Relaxed crystal structures

Zn2AlAsSe2 (Imm2), relaxed in r2SCAN:
{"group": "Imm2", "cell": {"a": 4.008, "b": 12.017, "c": 5.677}, "sites": [["Al", "2a", 0, 0, 0], ["As", "2b", 0, 0.5, 0.7381], ["Zn", "4d", 0, 0.3396, 0.991], ["Se", "4d", 0, 0.1657, 0.7513]]}

Zn2AlAsSe2 (C222), relaxed in r2SCAN:
{"group": "C222", "cell": {"a": 17.134, "b": 5.666, "c": 5.644}, "sites": [["Al", "4k", 0.25, 0.25, 0.2388], ["As", "4e", 0.3329, 0, 0], ["Zn", "8l", 0.0834, 0.2596, 0.7604], ["Se", "2a", 0, 0, 0], ["Se", "2c", 0.5, 0, 0.5], ["Se", "4f", 0.168, 0, 0.5]]}

Zn4GaAlAs2Se4 (P2), relaxed in r2SCAN:
{"group": "P2", "cell": {"a": 5.669, "b": 5.646, "c": 9.033, "beta": 108.45}, "sites": [["Al", "1d", 0.5, 0.239, 0.5], ["Ga", "1b", 0, 0.7705, 0.5], ["As", "2e", 0.3376, -0.0007, 0.6683], ["Zn", "2e", 0.3418, 0.7527, 0.1666], ["Zn", "2e", 0.8265, 0.2365, 0.1668], ["Se", "1a", 0, -0.0049, 0], ["Se", "1c", 0.5, 0.4949, 0], ["Se", "2e", 0.1678, 0.4966, 0.3356]]}

Zn7In2As2Se7 (F222), relaxed in r2SCAN:
{"group": "F222", "cell": {"a": 17.283, "b": 17.324, "c": 5.785}, "sites": [["In", "8e", 0.3282, 0, 0], ["As", "8i", 0.25, 0.5948, 0.25], ["Zn", "4a", 0, 0, 0], ["Zn", "8f", 0, 0.3305, 0], ["Zn", "16k", 0.1671, 0.1694, 0.998], ["Se", "16k", 0.0789, 0.0872, 0.2412], ["Se", "8j", 0.5819, 0.25, 0.25], ["Se", "4c", 0.25, 0.25, 0.25]]}

Tl2Zn3Se4 (Ibam), relaxed in r2SCAN:
{"group": "Ibam", "cell": {"a": 5.891, "b": 11.354, "c": 13.804}, "sites": [["Tl", "8j", 0.2304, 0.1259, 0], ["Zn", "4b", 0.5, 0, 0.25], ["Zn", "8g", 0, 0.2265, 0.25], ["Se", "16k", 0.2253, 0.3689, 0.1442]]}

CdZnAlAsSe2 (P2), relaxed in r2SCAN:
{"group": "P2", "cell": {"a": 5.784, "b": 5.784, "c": 9.288, "beta": 107.7}, "sites": [["Al", "1d", 0.5, 0.239, 0.5], ["Al", "1b", 0, 0.7607, 0.5], ["As", "2e", 0.3181, 0.0076, 0.6562], ["Cd", "2e", 0.3444, 0.7606, 0.1672], ["Zn", "2e", 0.8274, 0.2387, 0.1739], ["Se", "1a", 0, 0.0294, 0], ["Se", "1c", 0.5, 0.4695, 0], ["Se", "2e", 0.1636, 0.4925, 0.3459]]}

Zn4GaAlAs2Se4 (C222), relaxed in r2SCAN:
{"group": "C222", "cell": {"a": 17.126, "b": 5.668, "c": 11.291}, "sites": [["Ga", "4k", 0.25, 0.25, 0.1146], ["Al", "4k", 0.25, 0.25, 0.6199], ["As", "4e", 0.3356, 0, 0], ["As", "4f", 0.3326, 0, 0.5], ["Zn", "8l", 0.0838, 0.2589, 0.3806], ["Zn", "8l", 0.083, 0.2565, 0.8775], ["Se", "2a", 0, 0, 0], ["Se", "2d", 0, 0, 0.5], ["Se", "4j", 0, 0.5, 0.2509], ["Se", "8l", 0.1677, -0.0003, 0.2503]]}

Zn4GaAlAs2Se4 (Pmm2), relaxed in r2SCAN:
{"group": "Pmm2", "cell": {"a": 4.004, "b": 12.036, "c": 5.679}, "sites": [["Al", "1a", 0, 0, 0], ["As", "1c", 0.5, 0, 0.2383], ["Ga", "1d", 0.5, 0.5, 0.5076], ["As", "1b", 0, 0.5, 0.7454], ["Zn", "2g", 0, 0.3378, 0.9942], ["Zn", "2h", 0.5, 0.1604, 0.4906], ["Se", "2g", 0, 0.1654, 0.7513], ["Se", "2h", 0.5, 0.3337, 0.2522]]}

Zn4GaAlAs2Se4 (Pm), relaxed in r2SCAN:
{"group": "Pm", "cell": {"a": 5.669, "b": 4.006, "c": 12.029, "beta": 90.09}, "sites": [["Al", "1a", 0, 0, 0], ["As", "1b", 0.2449, 0.5, -0.0033], ["Ga", "1b", 0.5032, 0.5, 0.1587], ["As", "1a", 0.748, 0, 0.1643], ["Zn", "1a", 1.0043, 0, 0.3254], ["Se", "1b", 0.2625, 0.5, 0.3316], ["Zn", "1b", 0.52, 0.5, 0.4969], ["Se", "1a", 0.7688, 0, 0.498], ["Zn", "1a", 1.021, 0, 0.6631], ["Se", "1b", 0.2696, 0.5, 0.6632], ["Zn", "1b", 0.5022, 0.5, 0.8366], ["Se", "1a", 0.7634, 0, 0.8295]]}
